Relaxed structures from a DFT study of interstitial Zn at the 30° Shockley partial in Si (Fd-3m)

They can include metastable forms and reference structures, such as a clean host or a free molecule. Learned potentials proposed many of the starting structures, and made any amorphous part.

The defect in the dipole's cell (Si576Zn, charge +2, net moment 0.2 μB), relaxed in r2SCAN:
577
Lattice="20.5541 -18.8822 0.9265 19.5229 18.8822 -0.7957 0 0 15.3992" pbc="T T T"
Si 11.999 9.025 -0.314
Si 27.568 9.825 -0.266
Si 16.501 5.887 -0.152
Si 25.383 6.672 -0.177
Si 25.363 9.021 -0.186
Si 14.239 9.806 -0.2
Si 14.268 12.172 -0.173
Si 16.548 3.532 -0.086
Si 23.223 3.533 -0.075
Si 23.172 5.886 -0.127
Si 18.725 6.667 -0.125
Si 18.709 9.023 -0.138
Si 20.932 9.806 -0.135
Si 20.942 12.162 -0.105
Si 23.161 12.948 -0.132
Si 16.508 12.952 -0.114
Si 23.196 15.304 -0.065
Si 21.016 2.743 -0.049
Si 16.572 15.31 -0.033
Si 18.811 16.107 -0.014
Si 12.377 -0.412 0.139
Si 18.908 -0.397 0.081
Si 14.548 0.389 0.067
Si 21.112 0.39 0.06
Si 12.42 -2.779 0.264
Si 25.712 -2.717 0.315
Si 28.101 -6.669 0.423
Si 10.288 -6.035 0.434
Si 10.282 -3.727 0.435
Si 30.331 -5.841 0.518
Si 30.349 -3.455 0.466
Si 8.048 -6.726 0.554
Si 5.879 -2.774 0.67
Si 32.614 -2.71 0.841
Si 5.953 -0.394 0.848
Si 3.788 0.408 0.941
Si 39.557 -0.408 1.069
Si 37.367 0.399 1.125
Si 4.065 2.762 1.164
Si 6.333 3.526 1.244
Si 32.825 -0.369 1.287
Si 6.377 5.89 1.321
Si 33.118 3.613 1.437
Si 33.134 5.951 1.481
Si 8.625 6.643 1.519
Si 28.702 6.718 1.608
Si 28.689 9.056 1.63
Si 10.878 9.836 1.581
Si 9.185 -0.626 1.715
Si 10.95 2.692 1.682
Si 30.909 2.878 1.652
Si 13.138 5.878 1.681
Si 26.506 5.898 1.735
Si 15.362 9.027 1.738
Si 24.255 9.799 1.749
Si 24.349 2.751 1.848
Si 13.172 3.515 1.761
Si 26.549 3.544 1.787
Si 19.842 5.882 1.809
Si 15.368 6.666 1.758
Si 22.059 6.666 1.798
Si 22.039 9.018 1.786
Si 17.593 9.808 1.784
Si 24.255 12.147 1.774
Si 17.612 12.167 1.815
Si 19.841 12.952 1.829
Si 28.836 -0.372 1.945
Si 24.472 0.397 1.94
Si 17.677 2.745 1.861
Si 19.894 3.528 1.865
Si 19.892 15.309 1.905
Si 22.116 16.106 1.884
Si 15.592 -0.4 2.041
Si 22.267 -0.397 1.974
Si 11.245 0.366 2.037
Si 17.797 0.393 2.002
Si 17.967 -16.114 2.099
Si 20.193 -15.32 2.08
Si 20.167 -3.536 2.113
Si 15.721 -2.753 2.126
Si 22.381 -2.748 2.124
Si 20.239 -12.963 2.153
Si 15.823 -12.156 2.206
Si 22.469 -12.182 2.17
Si 15.82 -9.808 2.23
Si 22.483 -9.822 2.199
Si 18.036 -9.027 2.193
Si 24.715 -9.045 2.247
Si 18.011 -6.674 2.179
Si 24.704 -6.684 2.226
Si 13.569 -5.906 2.242
Si 20.228 -5.891 2.171
Si 13.524 -3.553 2.19
Si 26.911 -3.532 2.23
Si 11.388 -9.064 2.348
Si 26.933 -5.895 2.308
Si 9.169 -2.885 2.326
Si 29.13 -2.696 2.303
Si 30.896 0.619 2.264
Si 29.204 -9.856 2.406
Si 11.374 -6.727 2.37
Si 31.461 -6.665 2.473
Si 6.943 -5.957 2.499
Si 6.962 -3.619 2.545
Si 33.707 -5.905 2.666
Si 33.756 -3.542 2.747
Si 7.256 0.363 2.697
Si 36.022 -2.771 2.821
Si 2.719 -0.407 2.86
Si 0.529 0.399 2.914
Si 36.294 -0.417 3.041
Si 34.131 0.386 3.135
Si 7.478 2.704 3.152
Si 34.202 2.767 3.311
Si 32.029 6.719 3.425
Si 9.746 3.431 3.537
Si 29.794 3.721 3.543
Si 9.754 5.823 3.478
Si 29.789 6.029 3.544
Si 11.997 9.026 3.533
Si 11.989 6.646 3.578
Si 27.583 9.81 3.583
Si 14.316 2.736 3.728
Si 27.656 2.775 3.713
Si 16.495 5.883 3.699
Si 23.182 5.886 3.719
Si 18.721 6.665 3.726
Si 25.394 6.675 3.668
Si 18.709 9.022 3.71
Si 25.369 9.024 3.662
Si 14.234 9.811 3.651
Si 20.932 9.807 3.714
Si 14.26 12.18 3.677
Si 20.947 12.163 3.743
Si 23.169 12.95 3.715
Si 16.5 12.954 3.742
Si 27.696 0.408 3.838
Si 21.023 2.746 3.798
Si 16.542 3.526 3.766
Si 23.23 3.533 3.77
Si 16.553 15.313 3.822
Si 23.218 15.307 3.78
Si 18.792 16.106 3.842
Si 18.95 -0.394 3.917
Si 25.524 -0.391 3.909
Si 14.436 0.386 3.948
Si 21.154 0.393 3.895
Si 21.277 -16.116 3.999
Si 16.886 -15.313 4.047
Si 23.519 -15.324 4.022
Si 19.046 -2.747 4.025
Si 12.224 -0.43 4.046
Si 16.917 -12.957 4.113
Si 23.575 -12.965 4.097
Si 19.137 -12.173 4.086
Si 19.142 -9.817 4.115
Si 21.365 -9.035 4.119
Si 21.344 -6.679 4.104
Si 16.9 -5.892 4.104
Si 23.569 -5.899 4.132
Si 16.841 -3.54 4.051
Si 23.518 -3.544 4.063
Si 12.414 -2.776 4.122
Si 25.733 -2.739 4.098
Si 25.817 -12.192 4.162
Si 12.508 -9.832 4.244
Si 25.842 -9.825 4.184
Si 14.713 -9.028 4.164
Si 14.69 -6.68 4.155
Si 28.082 -9.045 4.3
Si 28.097 -6.667 4.254
Si 10.244 -5.915 4.291
Si 10.224 -3.554 4.299
Si 30.353 -3.453 4.288
Si 8.046 -6.726 4.406
Si 30.332 -5.84 4.351
Si 5.92 -2.793 4.512
Si 6.133 -0.432 4.635
Si 32.635 -2.73 4.662
Si 3.926 0.39 4.745
Si 30.941 0.617 4.718
Si 32.989 -0.401 5.03
Si 39.495 -0.408 4.959
Si 37.303 0.398 5.024
Si 4.084 2.753 5.003
Si 6.346 3.516 5.077
Si 6.385 5.885 5.16
Si 33.136 3.616 5.255
Si 33.141 5.953 5.325
Si 30.935 2.868 5.373
Si 8.63 6.642 5.364
Si 10.877 9.838 5.429
Si 10.922 2.678 5.543
Si 13.128 5.868 5.533
Si 28.698 6.723 5.506
Si 28.688 9.06 5.505
Si 13.157 3.5 5.616
Si 26.54 3.552 5.634
Si 26.5 5.904 5.592
Si 15.362 6.659 5.608
Si 22.061 6.664 5.643
Si 15.359 9.022 5.584
Si 22.039 9.016 5.634
Si 17.592 9.803 5.632
Si 24.254 9.797 5.598
Si 24.251 12.145 5.628
Si 28.992 -0.351 5.688
Si 17.682 2.746 5.707
Si 24.341 2.757 5.704
Si 19.897 3.529 5.712
Si 19.845 5.883 5.656
Si 17.614 12.162 5.66
Si 19.844 12.95 5.676
Si 19.9 15.308 5.744
Si 22.126 16.106 5.723
Si 15.628 -0.4 5.845
Si 17.823 0.394 5.822
Si 24.432 0.404 5.82
Si 20.184 -15.319 5.937
Si 22.239 -0.397 5.852
Si 17.956 -16.115 5.958
Si 20.235 -12.962 6.005
Si 22.465 -12.177 6.021
Si 22.482 -9.818 6.047
Si 18.037 -9.026 6.044
Si 18.008 -6.674 6.033
Si 20.224 -5.891 6.021
Si 13.53 -3.556 6.04
Si 20.162 -3.538 5.962
Si 26.925 -3.516 6.04
Si 15.727 -2.754 5.969
Si 22.374 -2.749 5.959
Si 11.088 0.347 5.985
Si 15.827 -12.154 6.051
Si 15.821 -9.806 6.08
Si 24.716 -9.039 6.093
Si 24.71 -6.676 6.069
Si 13.574 -5.908 6.084
Si 26.942 -5.883 6.143
Si 29.155 -2.682 6.128
Si 29.205 -9.857 6.249
Si 11.388 -9.067 6.173
Si 11.377 -6.73 6.171
Si 31.455 -6.662 6.31
Si 9.143 -2.875 6.304
Si 6.937 -5.96 6.353
Si 6.944 -3.623 6.424
Si 33.698 -5.899 6.521
Si 33.738 -3.532 6.603
Si 7.09 0.392 6.649
Si 35.999 -2.763 6.679
Si 2.78 -0.407 6.656
Si 0.588 0.398 6.722
Si 36.157 -0.4 6.936
Si 9.141 -0.622 6.96
Si 33.951 0.425 7.041
Si 7.448 2.721 7.021
Si 34.161 2.786 7.167
Si 9.749 5.822 7.327
Si 32.031 6.719 7.272
Si 9.733 3.435 7.392
Si 29.852 3.548 7.377
Si 29.832 5.909 7.386
Si 11.985 6.646 7.429
Si 11.998 9.026 7.378
Si 27.568 9.825 7.434
Si 16.501 5.888 7.548
Si 25.382 6.672 7.521
Si 25.363 9.021 7.514
Si 14.237 9.806 7.498
Si 14.264 12.173 7.518
Si 27.845 0.431 7.618
Si 14.329 2.736 7.573
Si 27.659 2.777 7.553
Si 16.548 3.532 7.613
Si 23.222 3.535 7.622
Si 23.172 5.886 7.572
Si 18.726 6.667 7.575
Si 18.709 9.023 7.561
Si 20.932 9.805 7.564
Si 20.942 12.162 7.594
Si 23.161 12.948 7.567
Si 16.506 12.952 7.585
Si 23.196 15.304 7.634
Si 25.628 -0.365 7.718
Si 21.015 2.744 7.651
Si 16.568 15.31 7.656
Si 18.808 16.106 7.682
Si 21.291 -16.116 7.84
Si 12.377 -0.412 7.838
Si 18.908 -0.396 7.779
Si 14.548 0.389 7.766
Si 21.111 0.39 7.756
Si 16.864 -15.317 7.901
Si 23.531 -15.326 7.862
Si 23.58 -12.967 7.939
Si 19.131 -12.175 7.938
Si 16.835 -3.538 7.904
Si 23.499 -3.54 7.904
Si 19.042 -2.749 7.877
Si 25.705 -2.715 7.867
Si 16.908 -12.959 7.964
Si 25.823 -12.2 8.005
Si 19.141 -9.818 7.965
Si 25.842 -9.83 8.026
Si 14.706 -9.033 8.015
Si 21.366 -9.036 7.968
Si 14.679 -6.683 8.008
Si 21.344 -6.679 7.952
Si 16.889 -5.891 7.956
Si 23.57 -5.896 7.971
Si 12.42 -2.779 7.964
Si 12.493 -9.818 8.094
Si 28.079 -9.048 8.144
Si 28.103 -6.666 8.088
Si 10.288 -6.035 8.134
Si 10.283 -3.727 8.135
Si 30.346 -3.455 8.123
Si 30.331 -5.84 8.195
Si 8.048 -6.727 8.254
Si 5.879 -2.775 8.37
Si 32.609 -2.711 8.528
Si 5.952 -0.394 8.547
Si 3.788 0.407 8.64
Si 39.556 -0.409 8.767
Si 37.367 0.399 8.819
Si 4.064 2.761 8.863
Si 6.333 3.524 8.943
Si 32.826 -0.371 8.979
Si 6.376 5.889 9.017
Si 33.117 3.612 9.132
Si 33.134 5.951 9.179
Si 8.628 6.63 9.215
Si 30.908 2.879 9.348
Si 28.702 6.718 9.308
Si 28.689 9.056 9.33
Si 10.883 9.831 9.28
Si 9.185 -0.626 9.415
Si 10.95 2.692 9.379
Si 13.138 5.877 9.379
Si 26.506 5.902 9.435
Si 15.362 9.027 9.436
Si 24.255 9.799 9.448
Si 24.347 2.754 9.548
Si 13.173 3.514 9.461
Si 26.546 3.549 9.484
Si 19.842 5.882 9.509
Si 15.368 6.666 9.457
Si 22.059 6.665 9.498
Si 22.039 9.017 9.486
Si 17.593 9.808 9.483
Si 24.255 12.148 9.474
Si 17.611 12.167 9.512
Si 19.84 12.952 9.528
Si 28.819 -0.34 9.639
Si 24.465 0.401 9.629
Si 17.677 2.745 9.561
Si 19.893 3.528 9.565
Si 19.891 15.309 9.601
Si 22.116 16.106 9.582
Si 15.592 -0.4 9.74
Si 22.263 -0.395 9.674
Si 11.245 0.366 9.736
Si 17.797 0.392 9.701
Si 17.967 -16.114 9.797
Si 20.193 -15.32 9.779
Si 20.167 -3.536 9.811
Si 26.843 -3.496 9.841
Si 15.721 -2.753 9.826
Si 22.383 -2.746 9.814
Si 20.239 -12.963 9.851
Si 15.823 -12.157 9.905
Si 22.47 -12.182 9.867
Si 15.82 -9.808 9.929
Si 22.48 -9.822 9.897
Si 18.036 -9.027 9.892
Si 24.715 -9.049 9.938
Si 18.009 -6.674 9.878
Si 24.677 -6.686 9.924
Si 13.569 -5.906 9.941
Si 20.225 -5.89 9.867
Si 13.523 -3.553 9.891
Si 11.388 -9.064 10.048
Si 26.917 -5.913 9.974
Si 9.169 -2.885 10.026
Si 29.141 -2.668 9.958
Si 30.899 0.617 9.958
Si 29.213 -9.871 10.082
Si 11.374 -6.727 10.07
Si 31.463 -6.668 10.142
Si 6.943 -5.957 10.198
Si 6.961 -3.619 10.245
Si 33.711 -5.909 10.365
Si 33.766 -3.545 10.424
Si 7.256 0.363 10.396
Si 36.031 -2.77 10.516
Si 2.718 -0.408 10.559
Si 0.528 0.398 10.613
Si 36.297 -0.415 10.738
Si 34.135 0.392 10.823
Si 7.478 2.703 10.851
Si 34.203 2.772 11.007
Si 32.03 6.718 11.124
Si 9.748 3.428 11.236
Si 29.797 3.719 11.242
Si 9.756 5.818 11.177
Si 29.79 6.028 11.244
Si 12.001 9.024 11.232
Si 11.99 6.643 11.278
Si 27.583 9.81 11.283
Si 14.316 2.735 11.427
Si 27.653 2.785 11.413
Si 16.495 5.883 11.399
Si 23.182 5.886 11.42
Si 18.721 6.665 11.426
Si 25.393 6.675 11.369
Si 18.709 9.022 11.41
Si 25.369 9.025 11.363
Si 14.237 9.809 11.35
Si 20.932 9.807 11.414
Si 14.263 12.178 11.377
Si 20.947 12.164 11.442
Si 23.169 12.95 11.414
Si 16.503 12.953 11.441
Si 27.69 0.418 11.539
Si 21.023 2.746 11.498
Si 16.541 3.525 11.465
Si 23.23 3.532 11.472
Si 16.556 15.312 11.52
Si 23.217 15.308 11.479
Si 18.795 16.106 11.54
Si 18.95 -0.394 11.617
Si 25.516 -0.371 11.607
Si 14.436 0.386 11.647
Si 21.152 0.394 11.596
Si 21.275 -16.117 11.697
Si 16.888 -15.312 11.745
Si 23.518 -15.327 11.722
Si 19.048 -2.748 11.725
Si 12.224 -0.43 11.746
Si 16.917 -12.957 11.812
Si 23.57 -12.969 11.796
Si 19.137 -12.174 11.786
Si 19.14 -9.818 11.814
Si 21.364 -9.038 11.819
Si 21.332 -6.682 11.803
Si 16.899 -5.892 11.805
Si 23.557 -5.903 11.833
Zn 28.129 -4.285 11.842
Si 23.496 -3.552 11.764
Si 16.842 -3.54 11.751
Si 12.413 -2.775 11.821
Si 25.704 -2.721 11.792
Si 25.815 -12.203 11.861
Si 12.508 -9.833 11.944
Si 25.821 -9.837 11.883
Si 14.713 -9.029 11.864
Si 14.689 -6.68 11.855
Si 28.086 -9.143 11.999
Si 28.09 -6.762 11.965
Si 10.244 -5.915 11.991
Si 10.223 -3.555 11.998
Si 30.446 -3.408 11.988
Si 8.046 -6.726 12.106
Si 30.372 -5.861 12.052
Si 5.92 -2.793 12.212
Si 6.133 -0.432 12.335
Si 32.738 -2.704 12.376
Si 3.926 0.389 12.444
Si 30.943 0.615 12.411
Si 33.007 -0.375 12.735
Si 39.496 -0.408 12.658
Si 37.305 0.399 12.723
Si 4.084 2.752 12.703
Si 6.346 3.514 12.777
Si 6.384 5.882 12.863
Si 33.138 3.614 12.956
Si 33.141 5.952 13.025
Si 30.936 2.867 13.074
Si 8.633 6.627 13.068
Si 10.883 9.832 13.13
Si 10.922 2.678 13.245
Si 13.129 5.867 13.234
Si 28.698 6.723 13.206
Si 28.688 9.059 13.204
Si 13.157 3.499 13.315
Si 26.54 3.551 13.339
Si 26.5 5.903 13.293
Si 15.362 6.658 13.308
Si 22.061 6.664 13.344
Si 15.36 9.021 13.286
Si 22.039 9.017 13.334
Si 17.593 9.803 13.332
Si 24.254 9.797 13.298
Si 24.251 12.145 13.328
Si 28.987 -0.337 13.384
Si 17.682 2.746 13.407
Si 24.342 2.753 13.407
Si 19.897 3.529 13.412
Si 19.845 5.883 13.356
Si 17.616 12.162 13.36
Si 19.845 12.951 13.375
Si 19.9 15.308 13.445
Si 22.126 16.106 13.423
Si 15.628 -0.4 13.545
Si 17.823 0.394 13.523
Si 24.431 0.399 13.533
Si 20.185 -15.319 13.637
Si 22.237 -0.397 13.553
Si 17.957 -16.114 13.657
Si 20.235 -12.961 13.705
Si 22.466 -12.177 13.722
Si 22.481 -9.816 13.748
Si 18.037 -9.026 13.744
Si 18.006 -6.674 13.733
Si 20.223 -5.891 13.724
Si 13.53 -3.556 13.739
Si 20.163 -3.538 13.663
Si 15.726 -2.754 13.668
Si 22.377 -2.748 13.671
Si 11.088 0.347 13.685
Si 15.828 -12.155 13.751
Si 15.821 -9.806 13.78
Si 24.718 -9.043 13.802
Si 24.69 -6.678 13.77
Si 13.574 -5.908 13.784
Si 26.878 -3.482 13.824
Si 11.388 -9.067 13.873
Si 11.377 -6.731 13.871
Si 26.933 -5.906 13.872
Si 29.176 -2.664 13.859
Si 29.215 -9.874 13.971
Si 31.461 -6.666 14.043
Si 9.143 -2.875 14.004
Si 6.937 -5.96 14.053
Si 6.943 -3.623 14.124
Si 33.708 -5.903 14.224
Si 33.762 -3.538 14.334
Si 7.09 0.392 14.349
Si 36.017 -2.761 14.384
Si 2.78 -0.407 14.356
Si 0.588 0.398 14.422
Si 36.163 -0.397 14.637
Si 9.141 -0.623 14.659
Si 7.448 2.721 14.722
Si 33.958 0.431 14.757
Si 34.164 2.791 14.871
Si 9.749 5.822 15.036
Si 32.032 6.718 14.972
Si 9.733 3.435 15.094
Si 29.854 3.546 15.08
Si 29.832 5.908 15.086
Si 11.986 6.645 15.129
Si 27.854 0.422 15.336
Si 14.329 2.736 15.273
Si 27.662 2.769 15.254
Si 25.635 -0.374 15.427
Si 21.291 -16.116 15.541
Si 16.867 -15.315 15.601
Si 23.531 -15.327 15.562
Si 23.58 -12.967 15.641
Si 19.132 -12.175 15.638
Si 16.835 -3.538 15.603
Si 23.504 -3.54 15.615
Si 19.042 -2.749 15.578
Si 16.909 -12.958 15.665
Si 25.823 -12.201 15.707
Si 19.142 -9.818 15.665
Si 25.842 -9.832 15.735
Si 14.707 -9.033 15.715
Si 21.367 -9.036 15.671
Si 14.679 -6.683 15.708
Si 21.346 -6.679 15.653
Si 16.889 -5.891 15.657
Si 23.573 -5.897 15.687
Si 12.493 -9.818 15.794
Si 28.079 -9.051 15.852
